Relaxed structures: In0.25Ga0.75As0.4375P0.5625/In0.375Al0.5Ga0.125As on In0.25Al0.75As(001)

Each layer is strained to the substrate's lattice, and an alloy is one quasirandom cell.

Bulk In0.25Ga0.75As0.4375P0.5625, strained in its (001) plane (7 As, 12 Ga, 4 In and 9 P atoms), relaxed in r2SCAN+rVV10:
32
Lattice="8.1614 0 0 0 8.1614 0 0 0 11.0261" pbc="T T T"
Ga 0.03 4.141 0.637
Ga 8.147 8.115 0.585
Ga 4.039 4.137 0.704
Ga 4.094 8.115 0.651
P 2.017 4.188 1.998
As 6.134 4.191 2.024
As 2.01 8.073 1.973
As 6.151 8.054 1.997
In 1.974 2.082 3.425
Ga 2.01 6.096 3.442
In 6.188 2.028 3.478
Ga 6.144 6.137 3.497
P 4.076 6.193 4.738
P 8.159 6.108 4.824
As 4.062 1.95 4.943
P 0.019 2.055 5.026
Ga 8.153 4.132 6.238
Ga 0.035 8.109 6.19
Ga 4.042 8.051 6.231
In 4.102 4.17 6.284
P 2.02 8.036 7.516
P 1.927 4.192 7.591
As 6.141 8.136 7.596
P 6.243 4.096 7.67
In 1.986 2.018 8.92
Ga 1.963 6.128 8.925
Ga 6.191 2.078 8.984
Ga 6.197 6.081 8.975
P 0.014 6.124 10.295
As 4.067 6.107 10.254
P 8.089 2.047 10.418
As 4.158 2.06 10.388

A superlattice of the two layers (12 Al, 35 As, 21 Ga, 15 In and 13 P atoms), relaxed in r2SCAN:
96
Lattice="8.1614 0 0 0 8.1614 0 0 0 34.1424" pbc="T T T"
Ga 8.126 8.115 0.547
Ga 0.002 4.139 0.636
Ga 4.109 8.126 0.609
Ga 4.065 4.126 0.683
As 2.009 8.068 1.917
P 2.021 4.194 1.955
As 6.129 4.177 2.039
As 6.147 8.069 1.984
In 1.975 2.079 3.38
Ga 2.013 6.099 3.408
In 6.185 2.02 3.489
Ga 6.138 6.143 3.479
P 4.071 6.195 4.719
P 0 6.109 4.794
As 4.047 1.949 4.927
P 0.033 2.054 5.002
Ga 8.156 4.132 6.216
Ga 0.04 8.108 6.162
Ga 4.037 8.05 6.212
In 4.099 4.171 6.268
P 2.015 8.034 7.491
P 1.923 4.19 7.577
As 6.145 8.136 7.568
P 6.247 4.094 7.653
In 1.981 2.01 8.899
Ga 1.958 6.133 8.902
Ga 6.197 2.07 8.969
Ga 6.204 6.085 8.955
As 4.063 6.114 10.218
P 0.02 6.13 10.286
As 4.157 2.046 10.358
P 8.094 2.033 10.412
Ga 0.042 4.137 11.638
Ga 8.152 8.107 11.634
Ga 4.031 4.136 11.671
Ga 4.091 8.106 11.662
P 2.036 4.178 12.992
As 6.119 4.198 12.97
As 6.132 8.04 13.027
As 2.03 8.067 13.024
In 6.148 2.061 14.436
In 2.016 2.096 14.46
Ga 2.043 6.062 14.468
Ga 6.117 6.092 14.498
P 8.15 6.021 15.779
P 4.093 6.102 15.832
As 4.1 2.04 16.018
P 8.144 2.135 15.956
Al 8.119 4.119 17.221
Al 4.111 8.069 17.241
Al 4.115 4.158 17.251
In 8.123 8.112 17.266
As 2.031 4.127 18.519
As 2.153 8.126 18.65
As 6.121 4.127 18.706
As 6 8.129 18.816
In 2.078 2.088 20.127
Ga 6.08 2.078 20.139
In 2.069 6.08 20.215
Al 6.092 6.094 20.206
As 8.07 2.044 21.567
As 8.062 6.123 21.629
As 4.171 2.151 21.689
As 4.183 6.012 21.733
In 4.109 0.013 23.198
In 8.133 0.02 23.204
Al 4.113 4.072 23.201
In 8.131 4.067 23.207
As 2.149 4.083 24.681
As 6.008 4.078 24.727
As 2.044 0.004 24.795
As 6.12 0.004 24.841
Ga 2.081 2.076 26.133
Al 6.093 2.073 26.127
Al 2.077 6.093 26.137
Al 6.092 6.09 26.132
As 8.149 2.156 27.451
As 8.15 6.006 27.459
As 4.107 2.044 27.571
As 4.101 6.124 27.581
In 8.108 0.009 28.936
Al 4.118 0.013 28.974
Al 4.11 4.075 28.964
Al 8.126 4.074 28.958
As 2.037 4.063 30.248
As 2.125 0.023 30.337
As 6.115 4.072 30.429
As 6.023 0.019 30.537
In 2.063 6.098 31.846
In 2.053 2.07 31.912
Ga 6.1 2.08 31.932
Al 6.097 6.095 31.863
As 8.071 6.101 33.298
As 8.073 2.067 33.407
As 4.17 6.095 33.365
As 4.16 2.072 33.452
